Relaxed surfaces of CsTi3PbBi3 (R-3m)

Miller indices refer to the conventional cell with roughly a = 5.8 Å, c = 46.0 Å. A slab's termination, or an adsorbate's site, needn't be the most stable one. Unless it was free, the lattice is the bulk crystal's, which may come from another functional.

A (0001) slab (6 Bi, 2 Cs, 2 Pb and 6 Ti atoms), relaxed in r2SCAN+rVV10:
16
Lattice="5.8475 0 0 -2.9238 5.0641 0 0 0 29.2734" pbc="T T F"
Cs 0 0 8.197
Bi 2.924 1.688 9.856
Bi 0 3.376 9.856
Ti 2.924 0 12.211
Ti -1.462 2.532 12.211
Ti 1.462 2.532 12.211
Bi 0 0 12.389
Pb 2.924 1.688 14.636
Pb 0 3.376 14.637
Bi 0 0 16.884
Ti 2.924 0 17.062
Ti -1.462 2.532 17.062
Ti 1.462 2.532 17.062
Bi 2.924 1.688 19.417
Bi 0 3.376 19.417
Cs 0 0 21.077

A (10-11) slab (18 Bi, 6 Cs, 6 Pb and 18 Ti atoms), relaxed in r2SCAN+rVV10:
48
Lattice="5.8475 0 0 -2.9238 15.3727 0 0 0 30.9852" pbc="T T F"
Cs 0 8.262 8.265
Bi 0.001 12.445 8.283
Ti 2.925 12.366 8.531
Bi 0 4.099 8.932
Pb 2.924 14.949 9.666
Bi 2.924 10.075 10.082
Ti 1.382 2.004 10.314
Ti 4.466 2.003 10.314
Bi 2.924 4.447 10.353
Ti -1.458 12.566 10.779
Ti 1.458 12.566 10.779
Pb 0 15.096 11.338
Bi 0 10.298 11.834
Cs 0 6.289 12.071
Ti 2.924 2.406 12.682
Bi 0 2.242 12.775
Ti 0 12.873 13.283
Bi 2.924 13.033 13.272
Cs 2.924 8.931 13.733
Bi 2.924 4.921 14.026
Pb 2.924 0.177 14.653
Ti 1.457 2.712 15.22
Ti 4.39 2.712 15.22
Bi 0 10.748 15.267
Bi 0 5.181 15.718
Ti -1.457 13.216 15.766
Ti 1.457 13.216 15.766
Pb 0 0.379 16.332
Bi 2.924 11.007 16.959
Cs 2.924 6.997 17.252
Bi 2.924 2.895 17.713
Ti 0 3.055 17.702
Bi 0 13.687 18.211
Ti 2.924 13.523 18.303
Cs 0 9.639 18.915
Bi 0 5.631 19.151
Pb 0 0.833 19.647
Ti 1.458 3.363 20.206
Ti 4.389 3.363 20.206
Bi 2.924 11.481 20.632
Ti -1.382 13.925 20.671
Ti 1.382 13.925 20.671
Bi 2.924 5.854 20.903
Pb 2.923 0.979 21.319
Bi 0 11.83 22.053
Ti 2.923 3.563 22.454
Bi -0.001 3.484 22.702
Cs 0 7.666 22.721

A (01-12) slab (18 Bi, 6 Cs, 6 Pb and 18 Ti atoms), relaxed in r2SCAN+rVV10:
48
Lattice="5.8475 0 0 0 15.6483 0 0 0 30.2415" pbc="T T F"
Bi 0 2.03 8.135
Cs 0 6.147 8.272
Bi 2.924 10.617 8.343
Ti 2.924 2.104 8.396
Pb 2.924 15.103 9.377
Bi 0 10.195 9.735
Ti 1.544 12.632 9.848
Ti 4.303 12.632 9.848
Bi 2.924 4.296 10.086
Ti 1.452 1.774 10.625
Ti 4.396 1.774 10.625
Pb 0 14.845 11.019
Cs 2.924 8.208 11.292
Bi 0 3.995 11.825
Ti 0 12.069 12.185
Bi 2.924 12.227 12.287
Bi 2.924 1.137 13.077
Ti 0 1.296 13.094
Bi 0 9.454 13.341
Cs 2.924 5.2 13.872
Pb 0 14.17 14.291
Ti 1.462 11.593 14.689
Ti 4.385 11.593 14.689
Bi 2.924 9.112 15.023
Bi 0 3.258 15.219
Ti 1.461 0.777 15.552
Ti 4.386 0.777 15.552
Pb 2.924 13.849 15.95
Cs 0 7.171 16.37
Bi 2.924 2.917 16.9
Ti 2.924 11.075 17.148
Bi 0 11.234 17.165
Bi 0 0.143 17.954
Ti 2.924 0.302 18.057
Bi 2.924 8.376 18.416
Cs 0 4.162 18.95
Pb 2.924 13.174 19.223
Ti 1.472 10.597 19.617
Ti 4.376 10.597 19.617
Bi 0 8.074 20.155
Ti 1.38 15.387 20.394
Ti 4.468 15.387 20.394
Bi 2.924 2.176 20.507
Pb 0 12.916 20.865
Ti 0 10.267 21.845
Bi 0 1.753 21.898
Cs 2.924 6.223 21.97
Bi 2.924 10.34 22.106

A (11-20) slab (24 Bi, 8 Cs, 8 Pb and 24 Ti atoms), relaxed in r2SCAN+rVV10:
64
Lattice="10.1282 0 0 3.3761 15.2797 0 0 0 28.079" pbc="T T F"
Ti 7.521 2.292 8.591
Ti 5.983 12.987 8.591
Cs 4.908 6.296 9.168
Cs 8.597 8.984 9.168
Bi 8.471 4.769 9.317
Bi 5.033 10.511 9.317
Bi 1.545 4.663 9.523
Bi 11.959 10.617 9.523
Pb 1.679 0.091 9.644
Pb 11.826 15.189 9.644
Bi 5.02 2.265 9.735
Bi 8.484 13.015 9.735
Ti 10.066 2.369 9.784
Ti 3.438 12.911 9.784
Ti 2.445 2.43 11.098
Ti 11.059 12.849 11.098
Ti 7.549 2.484 11.167
Ti 5.955 12.796 11.167
Bi 3.285 4.841 12.49
Cs 9.979 6.451 12.472
Cs 3.525 8.828 12.472
Bi 10.219 10.439 12.49
Pb 6.764 0.008 12.625
Bi 10.086 2.303 12.621
Ti 4.989 2.458 12.601
Bi 6.643 4.853 12.592
Bi 6.861 10.427 12.592
Ti 8.516 12.821 12.601
Bi 3.418 12.977 12.621
Pb 6.74 15.272 12.625
Ti 2.486 2.478 14.025
Ti 11.018 12.801 14.025
Ti 7.55 2.478 14.054
Ti 5.954 12.801 14.054
Pb 1.7 0.008 15.454
Bi 5.022 2.303 15.458
Ti 10.053 2.458 15.478
Bi 1.579 4.853 15.487
Bi 11.925 10.427 15.487
Ti 3.452 12.821 15.478
Bi 8.482 12.977 15.458
Pb 11.804 15.272 15.454
Bi 8.349 4.841 15.589
Cs 4.915 6.451 15.607
Cs 8.59 8.828 15.607
Bi 5.155 10.439 15.589
Ti 2.485 2.484 16.912
Ti 11.02 12.796 16.912
Ti 7.509 2.43 16.981
Ti 5.995 12.849 16.981
Bi 10.085 2.265 18.344
Ti 5.002 2.369 18.295
Ti 8.502 12.911 18.295
Bi 3.42 13.015 18.344
Pb 6.743 0.091 18.435
Pb 6.762 15.189 18.435
Bi 6.61 4.663 18.556
Bi 6.895 10.617 18.556
Bi 3.407 4.769 18.762
Bi 10.097 10.511 18.762
Cs 9.972 6.296 18.911
Cs 3.532 8.984 18.911
Ti 2.457 2.292 19.488
Ti 11.047 12.987 19.488

A (10-10) slab (42 Bi, 14 Cs, 14 Pb and 42 Ti atoms), relaxed in r2SCAN+rVV10 with the first 60 atoms held:
112
Lattice="5.8475 0 0 0 45.8392 0 0 0 31.5723" pbc="T T F"
Bi 2.924 2.255 13.254
Ti 0 2.421 13.252
Cs 2.924 6.447 13.254
Bi 2.924 10.509 13.254
Pb 2.924 15.279 13.254
Bi 2.924 20.067 13.254
Bi 2.924 25.772 13.254
Pb 2.924 30.56 13.254
Bi 2.924 35.33 13.254
Cs 2.924 39.392 13.254
Ti 0 43.418 13.256
Bi 2.924 43.584 13.254
Ti 1.464 28.138 14.097
Ti 4.384 28.138 14.097
Ti 1.46 32.981 14.099
Ti 4.388 32.981 14.099
Pb 0 0.001 14.942
Bi 0 4.771 14.942
Cs 0 8.833 14.942
Ti 2.924 12.858 14.944
Bi 0 13.025 14.942
Bi 0 17.535 14.942
Ti 2.924 17.701 14.94
Cs 0 21.726 14.942
Bi 0 25.789 14.942
Pb 0 30.559 14.942
Bi 0 35.346 14.942
Bi 0 41.052 14.942
Ti 1.464 2.421 15.787
Ti 4.384 2.421 15.787
Ti 1.46 43.418 15.785
Ti 4.388 43.418 15.785
Pb 2.924 -0.001 16.63
Bi 2.924 4.787 16.63
Bi 2.924 10.493 16.63
Pb 2.924 15.281 16.63
Bi 2.924 20.051 16.63
Cs 2.924 24.113 16.63
Ti 0 28.138 16.632
Bi 2.924 28.304 16.63
Bi 2.924 32.814 16.63
Ti 0 32.981 16.628
Cs 2.924 37.006 16.63
Bi 2.924 41.068 16.63
Ti 1.464 12.858 17.473
Ti 4.384 12.858 17.473
Ti 1.46 17.701 17.475
Ti 4.388 17.701 17.475
Bi 0 2.255 18.318
Ti 2.924 2.421 18.316
Cs 0 6.447 18.318
Bi 0 10.509 18.318
Pb 0 15.279 18.318
Bi 0 20.067 18.318
Bi 0 25.772 18.318
Pb 0 30.56 18.318
Bi 0 35.33 18.318
Cs 0 39.392 18.318
Ti 2.924 43.418 18.32
Bi 0 43.584 18.318
Bi 0 43.473 8.279
Ti 2.924 43.404 8.488
Cs 2.924 8.786 9.537
Bi 2.924 4.658 9.801
Bi 2.924 40.955 9.754
Pb 2.924 0.025 9.874
Bi 2.924 13.012 9.935
Ti 0 12.9 10.149
Ti 1.458 43.37 10.741
Ti 4.389 43.37 10.741
Ti 1.534 2.366 10.814
Ti 4.313 2.366 10.814
Cs 0 36.802 11.084
Bi 0 4.786 11.254
Cs 0 24.106 11.291
Bi 0 10.457 11.445
Pb 0 15.362 11.536
Bi 0 40.983 11.51
Bi 0 19.984 11.582
Bi 0 28.266 11.615
Pb 0 45.819 11.557
Ti 2.924 28.132 11.831
Ti 1.454 12.851 12.411
Ti 4.394 12.851 12.411
Ti 1.391 17.688 12.532
Ti 4.456 17.688 12.532
Ti 1.533 28.151 19.04
Ti 4.315 28.151 19.04
Ti 1.47 32.988 19.161
Ti 4.377 32.988 19.161
Ti 0 17.707 19.741
Pb 2.924 0.02 20.016
Bi 2.924 17.573 19.957
Bi 2.924 25.855 19.99
Pb 2.924 30.478 20.036
Bi 2.924 4.856 20.063
Bi 2.924 35.383 20.128
Cs 2.924 21.733 20.281
Bi 2.924 41.053 20.318
Cs 2.924 9.037 20.488
Ti 1.465 2.469 20.831
Ti 4.382 2.469 20.831
Ti 1.389 43.473 20.758
Ti 4.458 43.473 20.758
Ti 2.924 32.939 21.423
Bi 0 32.827 21.637
Pb 0 45.814 21.698
Bi 0 4.884 21.818
Bi 0 41.181 21.771
Cs 0 37.053 22.035
Ti 0 2.435 23.084
Bi 2.924 2.366 23.293

A (01-11) slab (42 Bi, 14 Cs, 14 Pb and 42 Ti atoms), relaxed in r2SCAN+rVV10 with the first 48 atoms held:
112
Lattice="5.8475 0 0 -2.9238 46.1181 0 0 0 30.0806" pbc="T T F"
Ti 2.924 43.155 12.712
Bi 0 43.321 12.728
Pb 0 14.818 12.976
Pb 2.924 30.188 12.976
Bi 2.924 1.685 13.223
Ti 0 1.851 13.239
Ti 1.46 12.317 13.548
Ti 4.388 12.317 13.548
Bi 0 19.559 13.5
Bi 2.924 34.947 13.502
Cs 2.924 5.852 13.684
Cs 0 23.596 13.946
Bi 2.924 9.889 14.13
Ti 1.464 17.131 14.082
Ti 4.384 17.131 14.082
Bi 2.924 40.619 14.128
Ti 2.924 27.597 14.39
Bi 0 27.763 14.406
Pb 2.924 14.63 14.654
Pb 2.924 45.378 14.654
Bi 0 32.245 14.901
Ti 2.924 32.411 14.917
Bi 0 4.001 15.178
Bi 2.924 19.389 15.179
Ti -1.464 42.877 15.226
Ti 1.464 42.877 15.226
Cs 0 36.412 15.362
Cs 0 8.038 15.624
Ti 1.464 1.573 15.76
Ti 4.384 1.573 15.76
Bi 2.924 25.061 15.806
Bi 0 40.449 15.808
Ti 2.924 12.039 16.068
Bi 0 12.205 16.084
Pb 2.924 29.82 16.332
Pb 0 45.19 16.331
Bi 0 16.687 16.579
Ti 2.924 16.853 16.595
Bi 2.924 3.831 16.857
Ti -1.464 27.319 16.903
Ti 1.464 27.319 16.903
Bi 2.924 34.561 16.855
Cs 0 20.854 17.039
Cs 2.924 38.598 17.301
Ti -1.46 32.133 17.437
Ti 1.46 32.133 17.437
Bi 2.924 9.502 17.484
Bi 0 24.891 17.485
Cs 0 5.724 7.926
Bi 0 2.029 8.2
Ti 2.924 2.283 8.475
Bi 0 41.271 9.027
Cs 2.924 36.828 9.691
Pb 0 45.85 9.651
Bi 2.924 32.759 9.917
Bi 2.924 4.613 9.993
Ti 0 32.879 10.145
Ti -1.388 43.438 10.294
Ti 1.388 43.438 10.294
Cs 2.924 8.845 10.386
Bi 2.924 41.006 10.475
Ti 1.451 2.139 10.722
Ti 4.397 2.139 10.722
Bi 0 25.706 10.737
Bi 2.924 12.805 11.103
Ti 0 12.578 11.285
Pb 0 30.3 11.264
Pb 2.924 45.743 11.299
Cs 2.924 21.179 11.501
Bi 2.924 17.152 11.592
Bi 0 35.178 11.671
Bi 0 4.436 11.763
Ti 0 17.368 11.822
Ti -1.386 27.886 11.979
Ti 1.386 27.886 11.979
Bi 2.924 25.444 12.147
Cs 0 39.199 12.244
Bi 0 10.033 12.344
Ti -1.459 32.699 12.404
Ti 1.459 32.699 12.404
Bi 2.924 42.732 17.696
Ti 0 42.587 17.754
Pb 2.924 14.268 18.007
Pb 0 29.721 18.063
Bi 0 1.222 18.205
Ti 2.924 1.362 18.289
Bi 0 34.36 18.47
Ti 1.466 11.763 18.583
Ti 4.381 11.763 18.583
Cs 0 5.318 18.73
Bi 2.924 19.009 18.836
Ti 1.388 16.569 19.01
Ti 4.46 16.569 19.01
Ti 0 27.122 19.146
Bi 0 9.282 19.303
Bi 2.924 27.242 19.39
Cs 2.924 23.245 19.531
Bi 0 40.05 19.482
Pb 0 14.152 19.68
Pb 0 44.873 19.658
Ti -1.546 42.41 20.139
Ti 1.546 42.41 20.139
Bi 0 18.752 20.247
Bi 2.924 3.504 20.513
Ti 1.378 1.071 20.667
Ti 4.469 1.071 20.667
Ti 0 11.573 20.834
Bi 2.924 40.039 20.92
Bi 2.924 11.683 21.073
Pb 2.924 44.723 21.101
Cs 2.924 7.669 21.363
Bi 0 3.233 21.938

A (11-23) slab (24 Bi, 8 Cs, 8 Pb and 24 Ti atoms), relaxed in r2SCAN+rVV10 with the first 26 atoms held:
64
Lattice="10.1282 0 0 -1.688 15.5569 0 0 0 28.7729" pbc="T T F"
Bi 0 8.124 12.054
Bi 6.752 8.108 12.051
Ti 8.438 10.431 12.496
Bi 3.376 10.595 12.527
Pb 0 12.809 12.95
Pb 6.752 12.81 12.951
Bi 3.376 15.024 13.374
Ti 8.442 15.188 13.406
Bi 8.44 1.938 13.847
Bi 1.688 1.954 13.85
Ti 0.845 10.156 13.933
Ti 5.909 10.157 13.929
Cs 5.064 3.584 14.162
Cs 8.44 5.928 14.611
Ti 0.843 14.913 14.84
Ti 5.907 14.913 14.843
Bi 1.688 7.558 14.923
Bi 5.064 7.574 14.926
Ti 3.374 9.882 15.367
Bi 8.44 10.045 15.398
Pb 1.688 12.261 15.822
Pb 5.064 12.259 15.822
Bi 8.44 14.475 16.246
Ti 3.378 14.638 16.277
Bi 3.376 1.389 16.719
Bi 6.752 1.405 16.722
Cs 8.337 7.374 8.553
Ti 0.772 11.316 8.556
Bi 1.794 8.772 8.848
Bi 4.977 8.963 8.93
Ti 7.612 0.321 9.441
Ti 3.344 11.071 9.725
Bi 8.407 11.14 9.709
Pb 5.073 13.312 10.019
Pb 1.65 13.482 10.021
Bi 10.119 0.033 10.557
Ti 5.057 0.119 10.619
Bi 6.587 2.584 10.652
Bi 3.391 2.397 10.818
Cs -0.048 4.004 11.029
Ti 5.854 10.718 11.017
Ti 0.839 10.696 11.061
Cs 3.454 6.476 11.481
Ti 0.872 15.467 11.939
Ti 5.89 15.502 11.984
Ti 0.816 9.602 16.834
Ti 5.926 9.568 16.788
Cs -0.078 3.037 17.292
Cs 3.424 5.508 17.744
Ti 0.849 14.374 17.712
Ti 5.962 14.351 17.756
Bi -0.015 7.116 17.955
Bi 6.917 6.929 18.121
Ti 8.447 9.394 18.153
Bi 3.385 9.479 18.216
Pb 0.038 11.588 18.752
Pb 6.744 11.758 18.754
Ti 8.472 13.999 19.048
Bi 3.409 13.93 19.064
Ti 5.892 9.191 19.332
Bi 8.527 0.549 19.843
Bi 1.583 0.74 19.925
Cs 5.167 2.139 20.219
Ti 0.916 13.753 20.217

A (20-25) slab (30 Bi, 10 Cs, 10 Pb and 30 Ti atoms), relaxed in r2SCAN+rVV10 with the first 32 atoms held:
80
Lattice="5.8475 0 0 -2.9238 31.7036 0 0 0 30.31" pbc="T T F"
Bi 0 3.7 13.071
Bi 2.924 9.665 13.175
Bi 0 28.182 13.315
Ti 1.464 12.169 13.358
Ti 4.384 12.169 13.358
Cs 2.924 21.392 13.439
Ti 2.924 28.022 13.361
Pb 0 14.727 13.528
Pb 2.924 30.806 14.341
Cs 0 24.141 14.431
Ti 1.464 1.66 14.511
Ti 4.384 1.66 14.511
Ti 0 17.511 14.508
Bi 2.924 17.351 14.555
Bi 2.924 4.165 14.694
Bi 0 10.13 14.798
Bi 0 20.226 15.512
Bi 2.924 26.191 15.616
Ti 0 12.844 15.802
Bi 2.924 13.004 15.755
Ti -1.464 28.695 15.799
Ti 1.464 28.695 15.799
Cs 0 6.214 15.879
Pb 0 31.253 15.969
Pb 0 15.628 16.782
Ti 2.924 2.333 16.949
Cs 2.924 8.964 16.871
Bi 0 2.174 16.995
Ti -1.464 18.186 16.952
Ti 1.464 18.186 16.952
Bi 2.924 20.691 17.135
Bi 0 26.655 17.239
Bi 2.924 2.118 8.095
Bi 2.924 26.777 8.5
Ti 0 26.751 8.747
Cs 2.924 22.629 9.191
Bi 0 2.669 9.454
Pb 0 29.471 9.458
Ti 1.549 0.256 9.768
Ti 4.299 0.256 9.768
Bi 2.924 18.764 10.583
Bi 0 24.738 10.645
Cs 2.924 4.663 10.884
Bi 0 11.73 10.903
Ti -1.464 27.306 10.939
Ti 1.464 27.306 10.939
Pb 2.924 29.88 11.106
Ti 2.924 11.611 11.176
Cs 0 7.863 11.614
Pb 2.924 14.345 11.846
Bi 0 19.278 11.926
Ti 0 1.013 12.059
Bi 2.924 0.843 12.169
Ti -1.533 16.836 12.182
Ti 1.533 16.836 12.182
Bi 2.924 25.241 12.342
Bi 2.924 5.114 17.968
Ti 1.533 13.519 18.128
Ti 4.315 13.519 18.128
Bi 2.924 29.512 18.141
Ti 0 29.342 18.251
Bi 0 11.077 18.384
Pb 2.924 16.011 18.464
Cs 0 22.493 18.696
Ti 2.924 18.745 19.134
Pb 2.924 0.476 19.204
Ti 1.464 3.049 19.371
Ti 4.383 3.049 19.371
Bi 0 18.626 19.407
Cs 2.924 25.692 19.426
Bi 0 5.617 19.665
Bi 2.924 11.592 19.727
Ti -1.549 30.099 20.542
Ti 1.549 30.099 20.542
Pb 0 0.885 20.852
Bi 0 27.687 20.856
Cs 2.924 7.726 21.119
Ti 0 3.604 21.563
Bi 2.924 3.579 21.81
Bi 2.924 28.238 22.215

A (21-31) slab (36 Bi, 12 Cs, 12 Pb and 36 Ti atoms), relaxed in r2SCAN+rVV10 with the first 40 atoms held:
96
Lattice="15.4711 0 0 3.3152 15.293 0 0 0 29.5603" pbc="T T F"
Bi 4.42 10.659 12.429
Cs 4.42 6.601 12.599
Bi 4.42 2.413 12.774
Ti 12.154 2.579 12.768
Ti 15.473 13.033 12.967
Bi 7.736 13.2 12.962
Cs 7.736 9.012 13.137
Bi 7.736 4.953 13.306
Pb 7.736 0.187 13.505
Ti 1.657 2.619 13.721
Ti 9.395 2.619 13.723
Bi 11.051 10.697 13.705
Bi 11.051 4.996 13.943
Ti 4.974 13.073 13.927
Ti 12.706 13.073 13.925
Pb 11.051 0.212 14.143
Bi 14.366 10.739 14.342
Cs 14.366 6.681 14.511
Bi 14.366 2.493 14.686
Ti 6.629 2.659 14.681
Ti 9.947 13.113 14.879
Bi 17.681 13.28 14.874
Cs 2.21 9.091 15.049
Bi 2.21 5.033 15.219
Pb 2.21 0.267 15.418
Ti 3.87 2.699 15.636
Ti 11.603 2.699 15.633
Bi 5.525 10.776 15.617
Ti 7.181 13.153 15.837
Ti 14.919 13.153 15.84
Bi 5.525 5.076 15.855
Pb 5.525 0.292 16.055
Bi 8.841 10.819 16.254
Cs 8.841 6.761 16.424
Bi 8.841 2.572 16.598
Ti 1.104 2.739 16.593
Ti 4.422 13.193 16.792
Bi 12.156 13.359 16.787
Cs 12.156 9.171 16.961
Bi 12.156 5.113 17.131
Ti 5.96 12.915 8.554
Cs 3.399 8.819 8.998
Bi 3.268 12.96 9.231
Ti 7.644 2.36 9.308
Bi 3.309 4.701 9.407
Pb 3.271 0.092 9.611
Bi 6.811 10.51 9.648
Bi 6.462 4.815 9.762
Ti 4.88 2.4 9.974
Ti 8.254 12.973 10.179
Cs 9.826 6.37 10.273
Bi 9.915 10.688 10.346
Pb 9.964 15.265 10.281
Ti 16.077 12.942 10.369
Bi 9.897 2.346 10.914
Cs 13.306 8.982 10.922
Ti 2.298 2.462 10.95
Ti 5.531 12.925 11.078
Bi 13.289 13.14 11.084
Bi 13.24 4.761 11.316
Pb 13.219 0.183 11.562
Bi 16.455 4.93 11.722
Bi 16.569 10.576 11.704
Ti 7.15 2.572 11.805
Ti 14.901 2.51 11.924
Ti 10.482 12.989 11.963
Ti 18.213 12.986 12.062
Pb 1.063 0.123 12.248
Pb 12.198 0.356 17.312
Ti 13.835 2.786 17.499
Ti 6.095 2.784 17.597
Ti 17.146 13.262 17.637
Bi 15.592 10.842 17.838
Ti 9.426 13.2 17.755
Bi 15.479 5.196 17.856
Pb 15.513 0.296 17.999
Bi 3.336 11.011 18.245
Bi 3.287 2.632 18.476
Ti 11.045 2.848 18.482
Cs 3.27 6.79 18.638
Ti 14.278 13.31 18.61
Bi 6.679 13.426 18.646
Ti 15.97 2.83 19.191
Bi 6.661 5.084 19.215
Pb 6.612 0.507 19.28
Cs 6.751 9.402 19.288
Ti 8.322 2.799 19.381
Ti 11.697 13.372 19.586
Bi 10.114 10.957 19.798
Pb 9.99 0.387 19.949
Bi 9.765 5.262 19.912
Bi 13.267 11.072 20.153
Bi 13.309 2.812 20.33
Ti 8.932 13.413 20.252
Cs 13.177 6.953 20.562
Ti 10.616 2.857 21.006
